Relaxed point defects in Ag2Cd3Br8 (R-3m)

Each is one defect in a periodic cell, named by the atoms that it adds and removes. Nearby atoms may have rearranged, and its site needn't be the most stable one. Unless it was free, the lattice is the bulk crystal's, which may come from another functional.

One Br vacancy (Ag10Br39Cd15, net moment 1 μB), relaxed in r2SCAN+rVV10:
64
Lattice="0 -9.0756 -6.8597 11.7896 -15.8824 -6.8597 -3.9299 -29.4958 -6.8597" pbc="T T T"
Cd 5.811 -46.91 -17.087
Cd 7.756 -43.215 -17.137
Br 7.883 -38.579 -15.653
Br 7.791 -45.543 -15.604
Br 9.818 -35.175 -15.634
Br 5.885 -41.976 -15.507
Br 1.913 -41.943 -15.498
Ag 7.897 -40.845 -13.758
Ag 3.917 -43.047 -13.698
Ag -0.001 -36.306 -13.736
Ag 7.775 -36.327 -13.746
Ag 3.993 -34.054 -13.609
Br 9.914 -28.451 -12.315
Br 3.773 -38.478 -12.066
Br 7.854 -38.613 -11.968
Br -1.914 -35.202 -11.899
Br -0.008 -31.768 -11.873
Br 7.793 -31.84 -11.89
Br 3.897 -31.733 -11.877
Br 5.845 -28.364 -11.89
Br 2.001 -28.342 -11.889
Br 7.834 -24.828 -11.875
Br 9.893 -21.509 -11.872
Br 5.867 -35.335 -11.836
Br 1.928 -35.156 -11.849
Br 3.957 -24.887 -11.809
Cd 9.78 -30.687 -10.411
Cd -0.01 -34.044 -10.257
Cd 5.868 -30.654 -10.292
Cd -1.991 -30.647 -10.331
Cd 1.939 -30.603 -10.28
Cd 3.956 -27.169 -10.262
Cd 9.819 -23.774 -10.281
Cd 5.91 -17.015 -10.277
Cd 1.975 -23.813 -10.225
Cd 5.923 -23.645 -10.228
Cd 8.152 -20.146 -10.218
Br -0.104 -22.662 -8.819
Br -1.966 -32.898 -8.669
Br -0.043 -29.535 -8.679
Br 3.933 -29.466 -8.728
Br -2.057 -26.135 -8.716
Br 5.901 -25.975 -8.658
Br 7.964 -22.517 -8.688
Br 1.885 -19.297 -8.69
Br 3.94 -15.908 -8.673
Br 2.015 -26.054 -8.607
Br 3.919 -22.676 -8.608
Br 6.019 -19.253 -8.637
Br 7.911 -16.007 -8.621
Br 0.014 -15.922 -8.634
Ag 3.922 -20.36 -6.885
Ag -0.034 -18.232 -6.852
Ag 0.238 -13.763 -6.855
Ag 3.985 -11.342 -6.786
Ag 7.801 -18.08 -6.747
Br -2.054 -19.329 -5.097
Br 0.033 -15.928 -4.989
Br 1.989 -12.484 -5.004
Br 6.032 -12.366 -4.968
Br -0.018 -9.036 -5.037
Br 3.912 -9.041 -5.029
Cd -0.066 -11.334 -3.559
Cd 1.974 -7.953 -3.412
